Relaxed surfaces of ClGe2La3 (C2/m)

Miller indices refer to the conventional cell with roughly a = 7.6 Å, b = 13.2 Å, c = 7.6 Å, beta = 109.5°. A slab's termination, or an adsorbate's site, needn't be the most stable one. Unless it was free, the lattice is the bulk crystal's, which may come from another functional.

A (001) slab (4 Cl, 8 Ge and 12 La atoms), relaxed in r2SCAN with the first 12 atoms held:
24
Lattice="7.631 0 0 3.8095 6.6121 0 0 0 28.0068" pbc="T T F"
La 1.88 1.045 11.212
La 5.693 3.353 11.194
La 9.597 5.505 11.212
Cl 4.472 1.1 13.073
Cl 8.255 3.286 13.073
Ge 4.453 5.499 13.073
La 3.216 3.341 14.934
La 6.94 5.493 14.934
La 7.034 1.034 14.951
Ge 1.958 1.11 16.63
Ge 5.73 3.29 16.63
Ge 9.502 5.47 16.63
La 4.457 1.099 7.913
La 8.263 3.299 7.913
La 4.448 5.508 7.958
Ge 6.984 1.12 9.436
Ge 3.163 3.275 9.428
Ge 7.024 5.507 9.428
Ge 6.895 1.273 17.847
La 4.515 5.391 18.372
La 4.144 1.063 18.486
La 8.451 3.552 18.486
Cl 3.248 3.351 20.14
Cl 6.915 5.471 20.14

A (10-1) slab (8 Cl, 16 Ge and 24 La atoms), relaxed in r2SCAN:
48
Lattice="8.7555 0 0 0 13.2138 0 0 0 25.0871" pbc="T T F"
Cl 0.003 2.151 7.875
Ge 4.418 2.245 7.904
La 6.466 4.506 7.901
La 6.466 8.707 7.901
Ge 4.418 10.969 7.904
Cl 0.003 11.062 7.875
La 2.385 0 8.038
La 6.418 0 8.043
La 2.229 4.47 7.975
Ge 4.407 6.607 7.958
Ge 8.699 6.607 7.977
La 2.229 8.744 7.975
La 4.294 2.166 10.92
Cl 6.529 4.416 10.945
Cl 6.529 8.798 10.945
La 4.294 11.048 10.92
Ge 2.162 0 10.977
Ge 6.526 0 11.013
Ge 2.143 4.352 10.988
La 0.069 6.607 10.986
La 4.203 6.607 10.989
Ge 2.143 8.861 10.988
La 0.018 2.151 11.072
La 0.018 11.063 11.072
La 2.059 4.456 14.015
La 2.059 8.758 14.015
La 2.009 0 14.101
La 6.63 0 14.099
Cl 4.304 2.191 14.142
Ge 8.69 2.254 14.099
Ge 4.307 6.607 14.074
Ge 8.672 6.607 14.11
Cl 4.304 11.023 14.142
Ge 8.69 10.959 14.099
La 6.539 4.441 14.167
La 6.539 8.772 14.167
La 4.415 6.607 17.044
La 8.448 6.607 17.049
Ge 2.134 0 17.111
Ge 6.426 0 17.129
La 8.604 2.137 17.112
La 8.604 11.077 17.112
La 4.367 2.1 17.186
Ge 6.416 4.362 17.183
Cl 2.075 4.456 17.213
Cl 2.075 8.758 17.213
Ge 6.416 8.852 17.183
La 4.367 11.113 17.186

A (131) slab (8 Cl, 16 Ge and 24 La atoms), relaxed in r2SCAN:
48
Lattice="9.7935 0 0 -3.8327 11.8046 0 0 0 25.1222" pbc="T T F"
La 7.447 2.302 7.914
Ge 0.455 3.413 7.92
Cl 6.442 5.402 7.888
Ge 2.519 7.39 7.901
Cl -1.36 9.284 7.903
La 1.723 10.336 7.928
La 1.505 0.54 7.991
Ge 4.515 1.416 7.978
La 3.401 4.358 8.004
La -0.279 6.293 8.043
La 5.349 8.387 8.044
Ge 4.548 11.278 7.985
La 0.658 3.409 10.918
La 2.582 7.259 10.933
Ge 1.544 0.435 11.011
La 4.395 1.474 11.013
Cl 7.439 2.411 10.97
Ge 3.553 4.394 11.023
Ge -0.374 6.354 11.014
Ge 5.487 8.3 10.985
Cl 1.595 10.278 10.976
La 4.664 11.226 11.02
La 6.438 5.421 11.089
La -1.41 9.279 11.077
La 1.597 0.367 14.034
La 5.613 8.314 14.045
Ge 4.483 1.395 14.1
La 3.64 4.314 14.109
Ge 6.491 5.354 14.111
La -0.461 6.367 14.102
Cl 2.608 7.315 14.146
Ge -1.285 9.293 14.138
Ge 4.577 11.239 14.108
La 7.377 2.38 14.204
Cl 0.597 3.377 14.152
La 1.621 10.334 14.19
La 4.635 1.431 17.118
Ge 3.521 4.372 17.145
La 6.53 5.249 17.131
Ge -0.345 6.315 17.138
La -1.146 9.206 17.078
La 4.482 11.3 17.079
Cl 1.593 0.387 17.234
Ge 7.581 2.376 17.202
La 0.588 3.486 17.208
La 2.48 7.257 17.194
Cl 5.562 8.309 17.22
Ge 1.683 10.203 17.221

A (010) slab (4 Cl, 8 Ge and 12 La atoms), relaxed in r2SCAN:
24
Lattice="7.5515 0 0 -2.5617 7.1945 0 0 0 26.7477" pbc="T T F"
Ge 3.776 0 7.899
La 1.32 1.734 8.055
Cl -1.281 3.597 8.11
La 3.67 5.461 8.055
La 4.958 1.705 10.008
Ge 2.495 3.597 10.011
La 0.032 5.489 10.008
Ge 0 0 10.07
La 1.351 1.787 12.247
La 3.639 5.408 12.247
Cl -1.281 3.597 12.299
Ge 3.776 0 12.365
Cl 0 0 14.449
Ge 2.495 3.597 14.383
La 4.92 1.81 14.501
La 0.07 5.384 14.501
Ge 3.776 0 16.737
La 1.312 1.892 16.739
Ge -1.281 3.597 16.678
La 3.677 5.303 16.739
Cl 0 0 18.638
La 4.951 1.864 18.693
La 0.039 5.331 18.693
Ge 2.495 3.597 18.849

A (001) slab (16 Cl, 32 Ge and 48 La atoms), relaxed in r2SCAN:
96
Lattice="7.637 0 0 0 26.4276 0 0 0 29.8679" pbc="T T F"
Cl 3.773 8.255 7.955
Cl 0.168 15.403 7.966
Cl 3.987 17.631 7.966
Cl 7.591 24.779 7.955
La 2.344 10.322 9.5
La 6.162 22.713 9.5
La 2.728 15.515 9.649
La 6.547 17.519 9.649
La 6.557 13.36 9.677
La 2.739 19.674 9.677
La 6.129 8.533 9.785
La 2.311 24.501 9.785
La 6.25 0.191 9.929
La 2.432 6.416 9.929
Ge 3.705 12.759 9.943
Ge 7.523 20.275 9.943
La 2.418 2.267 9.982
La 6.236 4.34 9.982
Ge 4.993 10.909 11.153
Ge 1.493 13.021 11.195
Ge 5.311 20.013 11.195
Ge 1.175 22.126 11.153
Ge 1.056 8.593 11.42
Ge 5.312 15.508 11.367
Ge 1.493 17.526 11.367
Ge 4.875 24.442 11.42
Ge 1.132 0.099 11.515
Ge 4.95 6.508 11.515
Ge 4.89 2.291 11.574
Ge 1.071 4.316 11.574
La 7.595 10.989 12.962
La 4.03 13.211 13.02
La 0.189 15.337 13.005
La 4.007 17.697 13.005
La 0.212 19.824 13.02
La 3.777 22.046 12.962
La 3.63 8.729 13.145
La 7.448 24.305 13.145
La 3.694 0.035 13.301
La 7.403 2.178 13.33
La 3.584 4.429 13.33
La 7.512 6.571 13.301
Ge 6.5 13.161 14.818
Cl 2.754 15.42 14.771
Cl 6.573 17.614 14.771
Ge 2.682 19.874 14.818
Cl 2.6 10.997 14.879
Cl 6.418 22.038 14.879
Cl 6.285 8.824 14.989
Cl 2.466 24.211 14.989
Cl 2.312 2.206 15.097
Cl 6.131 4.4 15.097
Ge 2.385 6.66 15.05
Ge 6.203 26.374 15.05
La 5.3 15.392 16.538
La 1.482 17.643 16.538
La 1.372 13.249 16.567
La 5.191 19.785 16.567
La 5.255 11.092 16.723
La 1.436 21.943 16.723
La 4.854 6.61 16.848
La 1.036 26.424 16.848
La 4.877 2.123 16.863
La 1.059 4.484 16.863
La 1.289 8.832 16.906
La 5.108 24.202 16.906
Ge 0.176 15.505 18.294
Ge 3.995 17.53 18.294
Ge 0.192 11.228 18.448
Ge 3.934 13.313 18.353
Ge 0.116 19.722 18.353
Ge 4.01 21.806 18.448
Ge 7.391 2.294 18.501
Ge 3.573 4.313 18.501
Ge 7.392 6.799 18.673
Ge 3.891 8.912 18.715
Ge 0.073 24.123 18.715
Ge 3.574 26.235 18.673
Ge 5.18 7.062 19.925
La 6.453 13.404 19.939
La 2.648 15.481 19.886
La 6.467 17.554 19.886
La 2.634 19.63 19.939
Ge 1.361 25.973 19.925
La 2.756 11.288 20.082
La 6.574 21.747 20.082
La 6.146 0.147 20.191
La 2.338 2.302 20.219
La 6.156 4.305 20.219
La 2.327 6.46 20.191
La 6.541 9.499 20.368
La 2.722 23.536 20.368
Cl 4.898 2.19 21.902
Cl 1.079 4.417 21.902
Cl 5.112 11.566 21.913
Cl 1.293 21.469 21.913
